Relaxed structures: C2/c BiVO4(010) on I41/a CaMoO4(001)

1 cell of BiVO4(010) on 1 of CaMoO4(001), with [101] along [100]; the film is strained by +1.9% and +1.8% in the plane and −1.4% along its normal. The learned potential PET-MAD placed the film on the substrate, for up to three pairs of terminations. DFT then relaxed up to 6 Å on each side of the interface, with the rest of the substrate held and the rest of the film rigid, and the same atoms of each slab alone.

The interface (8 Bi, 7 Ca, 7 Mo, 60 O and 8 V atoms), relaxed in r2SCAN+rVV10:
90
Lattice="5.2092 0 0 0 5.2092 0 0 0 56" pbc="T T F"
O 4.327 1.164 7.167
O 0.876 4.057 7.166
Mo 5.205 0.004 8.141
Ca 2.602 2.605 8.194
O 1.283 0.893 9.044
O 3.923 4.317 9.043
O 3.955 1.758 9.98
O 1.255 3.451 9.982
Ca 2.603 0 10.917
Mo 0 2.604 10.922
O 0.802 1.357 11.894
O 4.406 3.852 11.893
O 3.404 1.343 12.803
O 1.805 3.866 12.803
Ca 0 0 13.771
Mo 2.605 2.605 13.771
O 1.343 1.805 14.739
O 3.866 3.404 14.739
O 3.866 0.799 15.629
O 1.343 4.41 15.629
Mo 2.605 0 16.597
Ca 0 2.605 16.597
O 1.805 1.262 17.565
O 3.404 3.947 17.565
O 4.41 1.262 18.455
O 0.799 3.947 18.455
Mo 0 0 19.423
Ca 2.605 2.605 19.423
O 1.262 0.799 20.391
O 3.947 4.41 20.391
O 3.943 1.809 21.289
O 1.267 3.401 21.287
Mo 0.002 2.605 22.25
Ca 2.607 0.001 22.255
O 0.788 1.344 23.221
O 4.425 3.864 23.224
O 3.384 1.328 24.127
O 1.832 3.882 24.116
Ca 0.01 0 25.126
Mo 2.611 2.611 25.076
O 1.315 1.846 26.023
O 3.917 3.366 26.02
O 3.868 0.755 27.031
O 1.409 4.465 26.988
V 2.617 5.201 27.935
Bi 5.198 2.566 27.997
O 1.846 1.259 28.852
O 3.353 3.909 28.858
O 4.474 1.298 29.858
O 0.726 3.902 29.876
Bi 2.599 2.613 30.753
V 5.197 5.201 30.758
O 1.247 0.686 31.688
O 3.91 4.506 31.668
O 3.902 1.938 32.707
O 1.284 3.26 32.708
V 5.196 2.598 33.628
Bi 2.589 5.198 33.625
O 0.661 1.287 34.536
O 4.517 3.907 34.539
O 3.265 1.289 35.546
O 1.915 3.905 35.542
V 2.592 2.598 36.456
Bi 5.196 5.205 36.456
O 1.294 1.936 37.375
O 3.888 3.26 37.376
O 3.889 0.656 38.411
O 1.298 4.543 38.41
Bi 5.193 2.593 39.328
V 2.591 5.203 39.332
O 1.913 1.302 40.242
O 3.265 3.891 40.24
O 4.519 1.301 41.245
O 0.661 3.894 41.25
Bi 2.592 2.6 42.159
V 5.196 5.203 42.159
O 1.283 0.655 43.079
O 3.899 4.54 43.078
O 1.236 3.266 44.12
O 3.95 1.929 44.159
V 0.007 2.587 45.076
Bi 2.573 5.199 45.094
O 0.738 1.271 45.952
O 4.418 3.919 45.965
O 1.724 3.858 46.85
O 3.395 1.176 46.973
Bi 5.122 5.064 47.736
V 2.608 2.6 47.787
O 3.803 3.449 48.648
O 1.525 1.989 48.822

The strained slab of C2/c BiVO4(010) alone (8 Bi, 32 O and 8 V atoms), relaxed in r2SCAN+rVV10:
48
Lattice="5.2092 0 0 0 5.2092 0 0 0 35.84" pbc="T T F"
O 1.516 4.595 7.003
O 3.797 0.853 7.167
V 2.607 0.003 8.027
Bi 5.122 2.468 8.078
O 3.399 3.787 8.842
O 1.724 1.264 8.967
O 4.421 1.325 9.845
O 0.738 3.875 9.855
Bi 2.574 2.597 10.715
V 0.009 5.197 10.729
O 3.955 4.542 11.648
O 1.237 0.664 11.688
O 3.901 1.943 12.732
O 1.283 3.265 12.734
V 5.195 2.604 13.654
Bi 2.588 5.203 13.65
O 0.66 1.292 14.562
O 4.516 3.912 14.565
O 3.264 1.294 15.572
O 1.914 3.91 15.568
Bi 5.196 0.001 16.482
V 2.591 2.604 16.482
O 1.293 1.941 17.4
O 3.887 3.265 17.401
O 3.888 0.661 18.437
O 1.297 4.548 18.435
Bi 5.192 2.598 19.353
V 2.59 5.208 19.357
O 1.912 1.308 20.268
O 3.264 3.897 20.265
O 4.518 1.306 21.271
O 0.66 3.899 21.275
Bi 2.591 2.605 22.185
V 5.195 5.208 22.185
O 1.282 0.66 23.105
O 3.898 4.545 23.103
O 1.235 3.272 24.146
O 3.95 1.934 24.185
V 0.006 2.592 25.102
Bi 2.572 5.204 25.119
O 0.737 1.276 25.977
O 4.417 3.924 25.99
O 1.723 3.863 26.875
O 3.394 1.181 26.998
V 2.607 2.606 27.812
Bi 5.121 5.069 27.762
O 3.803 3.454 28.673
O 1.524 1.994 28.848

The interface (8 Bi, 7 Ca, 7 Mo, 60 O and 8 V atoms), relaxed in r2SCAN+rVV10:
90
Lattice="5.2092 0 0 0 5.2092 0 0 0 56" pbc="T T F"
O 4.327 1.164 7.165
O 0.876 4.057 7.163
Mo 5.205 0.004 8.139
Ca 2.602 2.605 8.192
O 1.283 0.893 9.042
O 3.923 4.317 9.041
O 3.955 1.758 9.977
O 1.255 3.451 9.98
Ca 2.603 0 10.915
Mo 0 2.604 10.92
O 0.802 1.357 11.892
O 4.406 3.852 11.891
O 3.404 1.343 12.801
O 1.805 3.866 12.801
Ca 0 0 13.769
Mo 2.605 2.605 13.769
O 1.343 1.805 14.737
O 3.866 3.404 14.737
O 3.866 0.799 15.627
O 1.343 4.41 15.627
Mo 2.605 0 16.595
Ca 0 2.605 16.595
O 1.805 1.262 17.563
O 3.404 3.947 17.563
O 4.41 1.262 18.453
O 0.799 3.947 18.453
Mo 0 0 19.421
Ca 2.605 2.605 19.421
O 1.262 0.799 20.389
O 3.947 4.41 20.389
O 3.943 1.808 21.285
O 1.269 3.4 21.286
Mo 0.002 2.602 22.247
Ca 2.607 5.207 22.253
O 0.788 1.341 23.219
O 4.428 3.863 23.22
O 3.383 1.325 24.119
O 1.834 3.877 24.122
Mo 2.61 2.601 25.077
Ca 0.005 5.205 25.124
O 1.308 1.837 26.019
O 3.914 3.361 26.02
O 3.841 0.749 27.003
O 1.378 4.446 27.005
V 2.611 5.202 27.926
Bi 0.01 2.602 27.988
O 1.86 1.27 28.848
O 3.366 3.927 28.846
O 4.493 1.289 29.867
O 0.736 3.907 29.863
Bi 2.617 2.593 30.757
V 0.012 5.202 30.759
O 1.292 0.692 31.676
O 3.948 4.5 31.68
O 3.913 1.921 32.687
O 1.321 3.271 32.691
V 0.011 2.598 33.601
Bi 2.614 5.202 33.601
O 0.674 1.3 34.52
O 4.559 3.894 34.521
O 3.276 1.304 35.554
O 1.954 3.895 35.556
V 2.616 2.597 36.476
Bi 0.017 5.199 36.473
O 1.307 1.919 37.387
O 3.927 3.271 37.385
O 3.925 0.667 38.394
O 1.309 4.525 38.39
Bi 0.009 2.598 39.304
V 2.616 5.202 39.304
O 1.955 1.289 40.224
O 3.279 3.905 40.223
O 4.559 1.29 41.259
O 0.671 3.908 41.258
Bi 2.621 2.595 42.176
V 0.011 5.202 42.179
O 1.323 0.667 43.088
O 3.912 4.523 43.09
O 3.973 1.916 44.148
O 1.263 3.268 44.114
V 0.031 2.585 45.067
Bi 2.6 5.204 45.085
O 0.763 1.28 45.948
O 4.455 3.92 45.953
O 1.755 3.862 46.865
O 3.426 1.187 46.956
Bi 5.153 5.064 47.735
V 2.64 2.596 47.789
O 3.843 3.443 48.643
O 1.568 1.965 48.826

The strained slab of C2/c BiVO4(010) alone (8 Bi, 32 O and 8 V atoms), relaxed in r2SCAN+rVV10:
48
Lattice="5.2092 0 0 0 5.2092 0 0 0 35.84" pbc="T T F"
O 1.544 4.587 6.996
O 3.827 0.847 7.167
V 2.634 5.201 8.023
Bi 5.145 2.451 8.075
O 3.423 3.775 8.836
O 1.751 1.248 8.966
O 4.451 1.311 9.848
O 0.758 3.873 9.859
Bi 2.602 2.587 10.722
V 0.036 5.188 10.736
O 1.268 0.661 11.694
O 3.978 4.526 11.653
O 3.913 1.919 12.717
O 1.32 3.269 12.721
V 0.011 2.596 13.63
Bi 2.614 5.2 13.63
O 0.673 1.298 14.549
O 4.559 3.892 14.55
O 3.276 1.302 15.584
O 1.954 3.893 15.586
V 2.615 2.595 16.506
Bi 0.016 5.197 16.502
O 1.307 1.917 17.417
O 3.927 3.269 17.414
O 3.925 0.665 18.424
O 1.308 4.523 18.42
Bi 0.009 2.596 19.334
V 2.615 5.2 19.334
O 1.954 1.287 20.253
O 3.278 3.903 20.252
O 4.558 1.288 21.289
O 0.671 3.906 21.287
Bi 2.621 2.593 22.205
V 0.011 5.199 22.209
O 1.322 0.665 23.117
O 3.911 4.521 23.12
O 1.263 3.266 24.143
O 3.973 1.914 24.177
V 0.03 2.583 25.096
Bi 2.6 5.202 25.114
O 0.763 1.278 25.977
O 4.455 3.918 25.983
O 1.754 3.86 26.894
O 3.426 1.185 26.986
V 2.639 2.595 27.818
Bi 5.152 5.062 27.765
O 3.842 3.441 28.672
O 1.567 1.963 28.855
